Relaxed structures: Fd-3m ScNi2(100) on Pm-3m HfRu(100)

4 cells of ScNi2(100) on 9 of HfRu(100), with [01-1] along [010]; the film is strained by −0.1% and −0.1% in the plane and +0.2% along its normal. The learned potential PET-MAD placed the film on the substrate, for up to three pairs of terminations. DFT then relaxed up to 6 Å on each side of the interface, with the rest of the substrate held and the rest of the film rigid, and the same atoms of each slab alone.

The interface (36 Hf, 56 Ni, 36 Ru and 28 Sc atoms), relaxed in r2SCAN+rVV10:
156
Lattice="9.6583 0 0 0 9.6583 0 0 0 38.4" pbc="T T F"
Hf 0.003 0.003 7.468
Hf 3.222 0.003 7.468
Hf 6.442 0.003 7.468
Hf 0.003 3.223 7.468
Hf 3.222 3.223 7.468
Hf 6.442 3.223 7.468
Hf 0.003 6.442 7.468
Hf 3.222 6.442 7.468
Hf 6.442 6.442 7.468
Ru 1.61 1.608 9.007
Ru 4.83 1.608 9.007
Ru 8.049 1.608 9.007
Ru 1.61 4.827 9.007
Ru 4.83 4.827 9.007
Ru 8.049 4.827 9.007
Ru 1.61 8.047 9.007
Ru 4.83 8.047 9.007
Ru 8.049 8.047 9.007
Hf 0.003 0 10.695
Hf 3.222 0 10.695
Hf 6.441 0 10.695
Hf 0.003 3.219 10.695
Hf 3.222 3.219 10.695
Hf 6.441 3.219 10.695
Hf 0.003 6.439 10.695
Hf 3.222 6.439 10.695
Hf 6.441 6.439 10.695
Ru 1.61 1.61 12.297
Ru 4.829 1.61 12.297
Ru 8.049 1.61 12.297
Ru 1.61 4.829 12.297
Ru 4.829 4.829 12.297
Ru 8.049 4.829 12.297
Ru 1.61 8.049 12.297
Ru 4.829 8.049 12.297
Ru 8.049 8.049 12.297
Hf 3.218 0.001 13.919
Hf 6.442 0.001 13.917
Hf 0.002 3.22 13.893
Hf 3.22 3.22 13.932
Hf 6.441 3.22 13.931
Hf 0.002 6.443 13.946
Hf 3.219 6.439 13.919
Hf 6.442 6.439 13.917
Hf 0.002 9.655 13.947
Ru 1.622 1.599 15.48
Ru 4.831 1.612 15.5
Ru 8.044 1.6 15.48
Ru 1.622 4.843 15.48
Ru 4.831 4.829 15.5
Ru 8.044 4.842 15.479
Ru 1.615 8.05 15.503
Ru 4.831 8.05 15.497
Ru 8.05 8.05 15.501
Hf 0.007 3.222 17.035
Hf 3.235 0.001 17.142
Hf 6.431 0.003 17.133
Hf 3.235 6.442 17.142
Hf 6.431 6.44 17.133
Hf 3.236 3.222 17.193
Hf 6.431 3.221 17.188
Hf 0.006 6.457 17.242
Hf 0.005 9.645 17.243
Ru 1.498 1.763 18.605
Ru 8.174 1.772 18.602
Ru 1.499 4.682 18.604
Ru 8.172 4.675 18.601
Ru 4.842 1.719 18.715
Ru 4.842 4.726 18.714
Ru 1.663 8.05 18.668
Ru 4.845 8.051 18.722
Ru 8.004 8.05 18.656
Sc 2.911 0.503 20.109
Sc 6.79 0.48 20.092
Sc 2.913 5.945 20.109
Sc 6.789 5.967 20.092
Ni 6.099 3.225 20.633
Ni 1.299 3.225 20.747
Ni 3.707 3.225 20.702
Ni 8.498 3.226 20.73
Ni 1.231 8.055 21.008
Ni 8.525 8.055 20.98
Sc 0.026 0.828 21.07
Sc 0.026 5.624 21.064
Ni 3.752 8.054 21.087
Ni 5.993 8.054 21.102
Sc 4.873 0.951 21.999
Sc 4.873 5.503 22.001
Ni 2.462 2.014 22.497
Ni 7.306 2.016 22.471
Ni 2.462 4.438 22.497
Ni 7.306 4.436 22.471
Ni 2.441 6.855 22.673
Ni 7.326 6.855 22.663
Ni 2.441 9.255 22.673
Ni 7.325 9.256 22.662
Sc 0.06 3.228 23.159
Sc 0.05 8.054 23.36
Sc 4.885 3.227 23.548
Sc 4.879 8.056 23.513
Ni 3.653 0.844 24.32
Ni 6.117 0.848 24.311
Ni 1.246 0.86 24.263
Ni 8.523 0.863 24.254
Ni 1.246 5.593 24.264
Ni 3.653 5.608 24.32
Ni 6.117 5.605 24.312
Ni 8.522 5.59 24.255
Sc 2.377 3.227 25.097
Sc 7.395 3.227 25.091
Sc 2.425 8.056 25.148
Sc 7.339 8.056 25.146
Ni 0.055 2.02 25.985
Ni 4.884 2.02 25.985
Ni 0.055 4.435 25.987
Ni 4.884 4.435 25.987
Ni 0.055 6.849 25.985
Ni 4.884 6.849 25.985
Ni 0.055 9.264 25.987
Ni 4.884 9.264 25.987
Sc 2.471 0.813 26.85
Sc 7.3 0.813 26.85
Sc 2.471 5.642 26.85
Sc 7.3 5.642 26.85
Ni 1.253 3.227 27.685
Ni 3.687 3.227 27.687
Ni 6.083 3.227 27.685
Ni 8.516 3.227 27.687
Ni 1.253 8.056 27.685
Ni 3.687 8.056 27.687
Ni 6.083 8.056 27.685
Ni 8.516 8.056 27.687
Sc 0.058 0.812 28.565
Sc 4.887 0.812 28.565
Sc 0.058 5.642 28.565
Sc 4.887 5.642 28.565
Ni 2.471 2.021 29.339
Ni 7.301 2.021 29.339
Ni 2.47 4.431 29.34
Ni 7.3 4.431 29.34
Ni 2.471 6.85 29.339
Ni 7.301 6.85 29.339
Ni 2.47 9.261 29.34
Ni 7.3 9.261 29.34
Sc 0.059 3.226 30.358
Sc 4.888 3.226 30.358
Sc 0.059 8.055 30.358
Sc 4.888 8.055 30.358
Ni 1.224 0.812 30.917
Ni 3.73 0.811 30.91
Ni 6.054 0.812 30.917
Ni 8.559 0.811 30.91
Ni 1.224 5.641 30.917
Ni 3.73 5.64 30.91
Ni 6.054 5.641 30.917
Ni 8.559 5.64 30.91

The strained slab of Fd-3m ScNi2(100) alone (56 Ni and 28 Sc atoms), relaxed in r2SCAN+rVV10:
84
Lattice="9.6583 0 0 0 9.6583 0 0 0 24" pbc="T T F"
Sc 2.485 0.814 6.599
Sc 7.314 0.814 6.599
Sc 2.485 5.643 6.599
Sc 7.314 5.643 6.599
Ni 1.221 3.23 7.391
Ni 3.747 3.229 7.391
Ni 6.05 3.23 7.391
Ni 8.576 3.229 7.391
Ni 1.221 8.059 7.391
Ni 3.747 8.058 7.391
Ni 6.05 8.059 7.391
Ni 8.576 8.058 7.391
Sc 0.07 0.815 8.325
Sc 4.899 0.815 8.325
Sc 0.07 5.644 8.325
Sc 4.899 5.644 8.325
Ni 2.484 2.017 9.02
Ni 7.313 2.017 9.02
Ni 2.484 4.441 9.02
Ni 7.313 4.441 9.02
Ni 2.484 6.846 9.02
Ni 7.313 6.846 9.02
Ni 2.484 9.271 9.02
Ni 7.313 9.271 9.02
Sc 0.069 3.23 9.942
Sc 4.898 3.23 9.942
Sc 0.069 8.059 9.942
Sc 4.898 8.059 9.942
Ni 1.286 0.815 10.773
Ni 3.682 0.815 10.772
Ni 6.115 0.815 10.773
Ni 8.511 0.815 10.772
Ni 1.286 5.644 10.773
Ni 3.682 5.644 10.772
Ni 6.115 5.644 10.773
Ni 8.511 5.644 10.772
Sc 2.484 3.23 11.624
Sc 7.313 3.23 11.624
Sc 2.484 8.059 11.624
Sc 7.313 8.059 11.624
Ni 0.069 2.023 12.47
Ni 4.898 2.023 12.47
Ni 0.069 4.437 12.473
Ni 4.898 4.437 12.473
Ni 0.069 6.852 12.47
Ni 4.898 6.852 12.47
Ni 0.069 9.267 12.473
Ni 4.898 9.267 12.473
Sc 2.485 0.816 13.335
Sc 7.314 0.816 13.335
Sc 2.485 5.645 13.335
Sc 7.314 5.645 13.335
Ni 1.268 3.23 14.17
Ni 3.701 3.23 14.172
Ni 6.097 3.23 14.17
Ni 8.53 3.23 14.172
Ni 1.268 8.059 14.17
Ni 3.701 8.059 14.172
Ni 6.097 8.059 14.17
Ni 8.53 8.059 14.172
Sc 0.072 0.815 15.05
Sc 4.901 0.815 15.05
Sc 0.072 5.644 15.05
Sc 4.901 5.644 15.05
Ni 2.486 2.024 15.824
Ni 7.315 2.024 15.824
Ni 2.484 4.434 15.825
Ni 7.314 4.434 15.825
Ni 2.486 6.853 15.824
Ni 7.315 6.853 15.824
Ni 2.484 9.264 15.825
Ni 7.314 9.264 15.825
Sc 0.073 3.229 16.843
Sc 4.903 3.229 16.843
Sc 0.073 8.058 16.843
Sc 4.903 8.058 16.843
Ni 1.239 0.815 17.402
Ni 3.744 0.814 17.395
Ni 6.068 0.815 17.402
Ni 8.574 0.814 17.395
Ni 1.239 5.644 17.402
Ni 3.744 5.643 17.395
Ni 6.068 5.644 17.402
Ni 8.574 5.643 17.395

The interface (36 Hf, 56 Ni, 36 Ru and 28 Sc atoms), relaxed in r2SCAN+rVV10:
156
Lattice="9.6583 0 0 0 9.6583 0 0 0 38.4" pbc="T T F"
Ru 1.609 1.605 7.34
Ru 4.829 1.605 7.34
Ru 8.048 1.605 7.34
Ru 1.609 4.825 7.34
Ru 4.829 4.825 7.34
Ru 8.048 4.825 7.34
Ru 1.609 8.044 7.34
Ru 4.829 8.044 7.34
Ru 8.048 8.044 7.34
Hf 0.001 3.216 8.641
Hf 3.22 3.216 8.641
Hf 6.44 3.216 8.641
Hf 0.001 6.435 8.641
Hf 3.22 6.435 8.641
Hf 6.44 6.435 8.641
Hf 0.001 9.654 8.641
Hf 3.22 9.654 8.641
Hf 6.44 9.654 8.641
Ru 1.611 1.608 10.357
Ru 4.83 1.608 10.357
Ru 8.05 1.608 10.357
Ru 1.611 4.827 10.357
Ru 4.83 4.827 10.357
Ru 8.05 4.827 10.357
Ru 1.611 8.046 10.357
Ru 4.83 8.046 10.357
Ru 8.05 8.046 10.357
Hf 0 0 11.896
Hf 3.219 0 11.896
Hf 6.439 0 11.896
Hf 0 3.219 11.896
Hf 3.219 3.219 11.896
Hf 6.439 3.219 11.896
Hf 0 6.439 11.896
Hf 3.219 6.439 11.896
Hf 6.439 6.439 11.896
Ru 1.608 4.829 13.538
Ru 4.836 4.829 13.532
Ru 8.053 4.829 13.546
Ru 1.603 1.605 13.552
Ru 4.837 1.603 13.552
Ru 8.052 1.602 13.561
Ru 1.603 8.052 13.552
Ru 4.837 8.055 13.552
Ru 8.053 8.056 13.562
Hf 3.208 0 15.094
Hf 3.224 3.217 15.088
Hf 6.453 3.21 15.104
Hf 9.657 3.216 15.129
Hf 3.225 6.442 15.09
Hf 6.453 6.449 15.104
Hf 9.657 6.442 15.13
Hf 6.456 0 15.165
Hf 9.653 -0.001 15.189
Ru 1.629 4.829 16.712
Ru 4.848 4.83 16.7
Ru 1.589 1.638 16.757
Ru 4.826 1.595 16.755
Ru 8.067 1.606 16.826
Ru 8.051 4.829 16.759
Ru 1.59 8.019 16.758
Ru 4.826 8.065 16.755
Ru 8.069 8.052 16.826
Hf 3.129 0.001 18.256
Hf 3.252 3.241 18.287
Hf 6.435 3.195 18.271
Hf 3.257 6.418 18.294
Hf 6.44 6.468 18.272
Hf 0.068 3.315 18.391
Hf 0.072 6.338 18.392
Hf 6.364 0.005 18.5
Hf 0.021 9.656 18.601
Ni 4.408 8.027 19.741
Ni 4.387 1.641 19.752
Ni 1.613 1.893 19.8
Ni 1.614 7.763 19.797
Ni 8.595 1.91 19.939
Ni 8.593 7.739 19.937
Ni 6.461 2.297 20.515
Ni 6.465 7.331 20.528
Sc 2.307 4.818 20.777
Sc 7.573 4.822 20.818
Sc 2.659 9.652 21.192
Sc 7.516 9.648 21.319
Ni 0.2 3.532 21.391
Ni 0.201 6.111 21.386
Ni 4.901 3.624 21.61
Ni 4.893 6.012 21.606
Ni 0.286 1.19 21.798
Ni 0.287 8.453 21.798
Ni 5.018 1.207 21.957
Ni 5.016 8.43 21.958
Sc 2.654 2.506 22.522
Sc 2.653 7.135 22.517
Sc 7.542 2.507 22.756
Sc 7.546 7.135 22.761
Ni 1.37 4.821 23.319
Ni 8.686 4.821 23.317
Ni 3.792 4.819 23.389
Ni 6.187 4.821 23.354
Ni 1.445 9.651 23.536
Ni 3.84 9.649 23.603
Ni 6.246 9.648 23.595
Ni 8.722 9.65 23.559
Sc 0.302 2.407 24.309
Sc 5.008 2.434 24.311
Sc 0.306 7.234 24.31
Sc 5.006 7.205 24.311
Ni 2.599 3.623 25.135
Ni 7.466 3.629 25.146
Ni 2.6 6.019 25.134
Ni 7.467 6.012 25.147
Ni 2.618 1.213 25.204
Ni 7.479 1.213 25.204
Ni 2.618 8.429 25.204
Ni 7.48 8.429 25.205
Sc 0.211 4.82 26.013
Sc 5.04 4.82 26.013
Sc 0.211 9.649 26.013
Sc 5.04 9.649 26.013
Ni 1.411 2.406 26.882
Ni 3.838 2.406 26.88
Ni 6.241 2.406 26.882
Ni 8.667 2.406 26.88
Ni 1.411 7.235 26.882
Ni 3.838 7.235 26.88
Ni 6.241 7.235 26.882
Ni 8.667 7.235 26.88
Sc 2.627 4.822 27.691
Sc 7.456 4.822 27.691
Sc 2.627 9.651 27.691
Sc 7.456 9.651 27.691
Ni 0.209 1.203 28.622
Ni 5.039 1.203 28.622
Ni 0.21 3.609 28.621
Ni 5.04 3.609 28.621
Ni 0.209 6.032 28.622
Ni 5.039 6.032 28.622
Ni 0.21 8.438 28.621
Ni 5.04 8.438 28.621
Sc 2.628 2.406 29.331
Sc 7.458 2.406 29.331
Sc 2.628 7.236 29.331
Sc 7.458 7.236 29.331
Ni 1.467 4.823 30.247
Ni 6.296 4.823 30.247
Ni 1.467 9.652 30.247
Ni 6.296 9.652 30.247
Ni 3.783 4.82 30.25
Ni 8.612 4.82 30.25
Ni 3.783 9.649 30.25
Ni 8.612 9.649 30.25
Sc 0.214 2.404 31.052
Sc 5.043 2.404 31.052
Sc 0.214 7.233 31.052
Sc 5.043 7.233 31.052

The strained slab of Fd-3m ScNi2(100) alone (56 Ni and 28 Sc atoms), relaxed in r2SCAN+rVV10:
84
Lattice="9.6583 0 0 0 9.6583 0 0 0 24" pbc="T T F"
Ni 1.467 2.405 6.585
Ni 3.809 2.405 6.583
Ni 6.296 2.405 6.585
Ni 8.638 2.405 6.583
Ni 1.467 7.234 6.585
Ni 3.809 7.234 6.583
Ni 6.296 7.234 6.585
Ni 8.638 7.234 6.583
Sc 2.636 4.82 7.132
Sc 7.465 4.82 7.132
Sc 2.636 9.649 7.132
Sc 7.465 9.649 7.132
Ni 0.221 1.203 8.157
Ni 5.05 1.203 8.157
Ni 0.221 3.607 8.157
Ni 5.05 3.607 8.157
Ni 0.221 6.032 8.157
Ni 5.05 6.032 8.157
Ni 0.221 8.437 8.157
Ni 5.05 8.437 8.157
Sc 2.637 2.405 8.941
Sc 7.466 2.405 8.941
Sc 2.637 7.234 8.941
Sc 7.466 7.234 8.941
Ni 1.421 4.82 9.812
Ni 3.851 4.82 9.813
Ni 6.25 4.82 9.812
Ni 8.68 4.82 9.813
Ni 1.421 9.649 9.812
Ni 3.851 9.649 9.813
Ni 6.25 9.649 9.812
Ni 8.68 9.649 9.813
Sc 0.222 2.405 10.692
Sc 5.051 2.405 10.692
Sc 0.222 7.234 10.692
Sc 5.051 7.234 10.692
Ni 2.636 1.195 11.519
Ni 7.465 1.195 11.519
Ni 2.635 3.616 11.519
Ni 7.465 3.616 11.519
Ni 2.636 6.025 11.519
Ni 7.465 6.025 11.519
Ni 2.635 8.445 11.519
Ni 7.465 8.445 11.519
Sc 0.222 4.819 12.363
Sc 5.051 4.819 12.363
Sc 0.222 9.649 12.363
Sc 5.051 9.649 12.363
Ni 1.422 2.406 13.232
Ni 3.849 2.406 13.23
Ni 6.251 2.406 13.232
Ni 8.678 2.406 13.23
Ni 1.422 7.235 13.232
Ni 3.849 7.235 13.23
Ni 6.251 7.235 13.232
Ni 8.678 7.235 13.23
Sc 2.637 4.822 14.041
Sc 7.467 4.822 14.041
Sc 2.637 9.651 14.041
Sc 7.467 9.651 14.041
Ni 0.22 1.202 14.972
Ni 5.049 1.202 14.972
Ni 0.221 3.608 14.971
Ni 5.05 3.608 14.971
Ni 0.22 6.032 14.972
Ni 5.049 6.032 14.972
Ni 0.221 8.437 14.971
Ni 5.05 8.437 14.971
Sc 2.639 2.406 15.681
Sc 7.468 2.406 15.681
Sc 2.639 7.235 15.681
Sc 7.468 7.235 15.681
Ni 1.478 4.823 16.597
Ni 3.794 4.82 16.601
Ni 6.307 4.823 16.597
Ni 8.623 4.82 16.601
Ni 3.794 9.649 16.601
Ni 8.623 9.649 16.601
Ni 1.478 9.652 16.597
Ni 6.307 9.652 16.597
Sc 0.225 2.403 17.403
Sc 5.054 2.403 17.403
Sc 0.225 7.232 17.403
Sc 5.054 7.232 17.403

The interface (36 Hf, 56 Ni, 36 Ru and 28 Sc atoms), relaxed in r2SCAN+rVV10:
156
Lattice="9.6583 0 0 0 9.6583 0 0 0 38.4" pbc="T T F"
Hf 0.003 0.003 7.409
Hf 3.222 0.003 7.409
Hf 6.442 0.003 7.409
Hf 0.003 3.223 7.409
Hf 3.222 3.223 7.409
Hf 6.442 3.223 7.409
Hf 0.003 6.442 7.409
Hf 3.222 6.442 7.409
Hf 6.442 6.442 7.409
Ru 1.61 1.608 8.948
Ru 4.83 1.608 8.948
Ru 8.049 1.608 8.948
Ru 1.61 4.827 8.948
Ru 4.83 4.827 8.948
Ru 8.049 4.827 8.948
Ru 1.61 8.047 8.948
Ru 4.83 8.047 8.948
Ru 8.049 8.047 8.948
Hf 0.003 0 10.636
Hf 3.222 0 10.636
Hf 6.441 0 10.636
Hf 0.003 3.219 10.636
Hf 3.222 3.219 10.636
Hf 6.441 3.219 10.636
Hf 0.003 6.439 10.636
Hf 3.222 6.439 10.636
Hf 6.441 6.439 10.636
Ru 1.61 1.61 12.238
Ru 4.829 1.61 12.238
Ru 8.049 1.61 12.238
Ru 1.61 4.829 12.238
Ru 4.829 4.829 12.238
Ru 8.049 4.829 12.238
Ru 1.61 8.049 12.238
Ru 4.829 8.049 12.238
Ru 8.049 8.049 12.238
Hf 3.222 3.22 13.82
Hf 9.654 6.444 13.848
Hf 9.654 9.654 13.848
Hf 6.434 3.22 13.856
Hf 9.649 3.22 13.866
Hf 3.223 6.447 13.874
Hf 6.443 6.447 13.893
Hf 3.223 9.651 13.873
Hf 6.443 9.651 13.892
Ru 1.601 1.618 15.409
Ru 4.837 1.592 15.414
Ru 8.038 1.622 15.447
Ru 1.6 4.823 15.409
Ru 4.836 4.849 15.414
Ru 8.038 4.819 15.447
Ru 1.608 8.05 15.401
Ru 8.053 8.05 15.418
Ru 4.845 8.05 15.478
Hf 0.024 0.078 17.029
Hf 3.194 3.221 16.953
Hf 0.024 6.364 17.029
Hf 6.43 3.222 17.073
Hf 3.218 6.456 17.117
Hf 3.218 9.645 17.117
Hf 6.439 0.012 17.192
Hf 9.629 3.221 17.151
Hf 6.439 6.431 17.192
Ru 8.326 8.051 18.388
Ru 4.682 1.798 18.492
Ru 4.681 4.645 18.493
Ru 1.49 8.051 18.466
Ru 1.725 1.826 18.63
Ru 1.725 4.619 18.63
Ru 7.926 1.789 18.715
Ru 7.926 4.657 18.714
Ru 4.846 8.051 18.747
Ni 2.872 6.543 19.759
Ni 2.872 9.561 19.758
Ni 7.101 6.726 19.857
Ni 7.101 9.378 19.856
Sc 0.125 0.495 20.135
Sc 0.126 5.951 20.136
Sc 5.058 0.68 20.642
Sc 5.059 5.765 20.642
Ni 6.208 3.223 20.692
Ni 3.728 3.225 20.757
Ni 1.331 3.224 20.94
Ni 8.611 3.225 20.933
Ni 1.456 8.053 21.161
Ni 8.584 8.053 21.229
Ni 3.809 8.052 21.35
Ni 6.208 8.053 21.509
Sc 2.461 0.88 22.019
Sc 2.461 5.569 22.02
Sc 7.547 0.898 22.067
Sc 7.547 5.552 22.07
Ni 0.168 2.045 22.765
Ni 4.984 2.072 22.788
Ni 0.168 4.404 22.765
Ni 4.984 4.376 22.789
Ni 0.193 6.857 22.876
Ni 0.193 9.25 22.876
Ni 4.946 6.843 23.051
Ni 4.946 9.263 23.051
Sc 2.567 3.224 23.694
Sc 7.4 3.224 23.709
Sc 2.562 8.054 23.748
Sc 7.421 8.055 23.761
Ni 1.363 0.848 24.57
Ni 8.624 0.839 24.567
Ni 3.777 0.897 24.582
Ni 6.196 0.883 24.575
Ni 1.363 5.601 24.57
Ni 3.777 5.552 24.583
Ni 6.196 5.566 24.576
Ni 8.624 5.61 24.567
Sc 0.158 3.223 25.434
Sc 4.987 3.223 25.434
Sc 0.158 8.052 25.434
Sc 4.987 8.052 25.434
Ni 2.571 2.024 26.275
Ni 7.401 2.024 26.275
Ni 2.572 4.425 26.274
Ni 7.401 4.425 26.274
Ni 2.571 6.853 26.275
Ni 7.401 6.853 26.275
Ni 2.572 9.254 26.274
Ni 7.401 9.254 26.274
Sc 0.132 0.809 27.123
Sc 4.961 0.809 27.123
Sc 0.132 5.638 27.123
Sc 4.961 5.638 27.123
Ni 1.372 3.225 28.006
Ni 3.79 3.225 28
Ni 6.201 3.225 28.006
Ni 8.62 3.225 28
Ni 1.372 8.055 28.006
Ni 3.79 8.055 28
Ni 6.201 8.055 28.006
Ni 8.62 8.055 28
Sc 2.504 0.809 28.771
Sc 7.333 0.809 28.771
Sc 2.504 5.638 28.771
Sc 7.333 5.638 28.771
Ni 0.157 1.987 29.669
Ni 4.986 1.987 29.669
Ni 0.158 4.459 29.67
Ni 4.987 4.459 29.67
Ni 0.157 6.816 29.669
Ni 4.986 6.816 29.669
Ni 0.158 9.288 29.67
Ni 4.987 9.288 29.67
Sc 2.501 3.223 30.532
Sc 7.33 3.223 30.532
Sc 2.501 8.053 30.532
Sc 7.33 8.053 30.532
Ni 3.395 0.807 30.987
Ni 8.224 0.807 30.987
Ni 3.395 5.636 30.987
Ni 8.224 5.636 30.987

The strained slab of Fd-3m ScNi2(100) alone (56 Ni and 28 Sc atoms), relaxed in r2SCAN+rVV10:
84
Lattice="9.6583 0 0 0 9.6583 0 0 0 25.6" pbc="T T F"
Ni 2.581 6.735 7.172
Ni 7.409 6.735 7.172
Ni 2.58 9.379 7.172
Ni 7.409 9.379 7.172
Sc 0.165 0.757 7.695
Sc 4.994 0.762 7.694
Sc 0.165 5.697 7.695
Sc 4.995 5.694 7.694
Ni 1.417 3.227 8.601
Ni 3.743 3.228 8.598
Ni 6.246 3.227 8.601
Ni 8.572 3.228 8.598
Ni 1.383 8.057 8.661
Ni 3.777 8.057 8.661
Ni 6.211 8.057 8.662
Ni 8.606 8.057 8.661
Sc 2.578 0.812 9.469
Sc 7.407 0.812 9.47
Sc 2.579 5.642 9.47
Sc 7.407 5.642 9.47
Ni 0.162 2.021 10.226
Ni 4.991 2.022 10.226
Ni 0.163 4.433 10.226
Ni 4.992 4.433 10.227
Ni 0.164 6.85 10.302
Ni 4.993 6.85 10.302
Ni 0.164 9.262 10.302
Ni 4.993 9.262 10.302
Sc 2.576 3.227 11.156
Sc 7.405 3.228 11.157
Sc 2.576 8.057 11.189
Sc 7.405 8.056 11.189
Ni 1.362 0.828 11.994
Ni 3.79 0.827 11.99
Ni 6.191 0.828 11.995
Ni 8.619 0.827 11.99
Ni 1.362 5.627 11.994
Ni 3.79 5.628 11.99
Ni 6.191 5.627 11.994
Ni 8.619 5.628 11.989
Sc 0.161 3.226 12.848
Sc 4.99 3.226 12.848
Sc 0.161 8.056 12.848
Sc 4.99 8.056 12.848
Ni 2.575 2.027 13.689
Ni 7.404 2.027 13.689
Ni 2.575 4.428 13.688
Ni 7.404 4.428 13.688
Ni 2.575 6.856 13.689
Ni 7.404 6.856 13.689
Ni 2.575 9.257 13.688
Ni 7.404 9.257 13.688
Sc 0.136 0.812 14.537
Sc 4.965 0.812 14.537
Sc 0.136 5.641 14.537
Sc 4.965 5.641 14.537
Ni 1.376 3.228 15.42
Ni 3.794 3.228 15.414
Ni 6.205 3.228 15.42
Ni 8.623 3.228 15.414
Ni 1.376 8.058 15.42
Ni 3.794 8.058 15.414
Ni 6.205 8.058 15.42
Ni 8.623 8.058 15.414
Sc 2.508 0.812 16.185
Sc 7.337 0.812 16.185
Sc 2.508 5.641 16.185
Sc 7.337 5.641 16.185
Ni 0.161 1.99 17.083
Ni 4.99 1.99 17.083
Ni 0.162 4.462 17.084
Ni 4.991 4.462 17.084
Ni 0.161 6.819 17.083
Ni 4.99 6.819 17.083
Ni 0.162 9.291 17.084
Ni 4.991 9.291 17.084
Sc 2.504 3.226 17.946
Sc 7.333 3.226 17.946
Sc 2.504 8.056 17.946
Sc 7.333 8.056 17.946
Ni 3.398 0.81 18.401
Ni 8.228 0.81 18.401
Ni 3.398 5.639 18.401
Ni 8.228 5.639 18.401
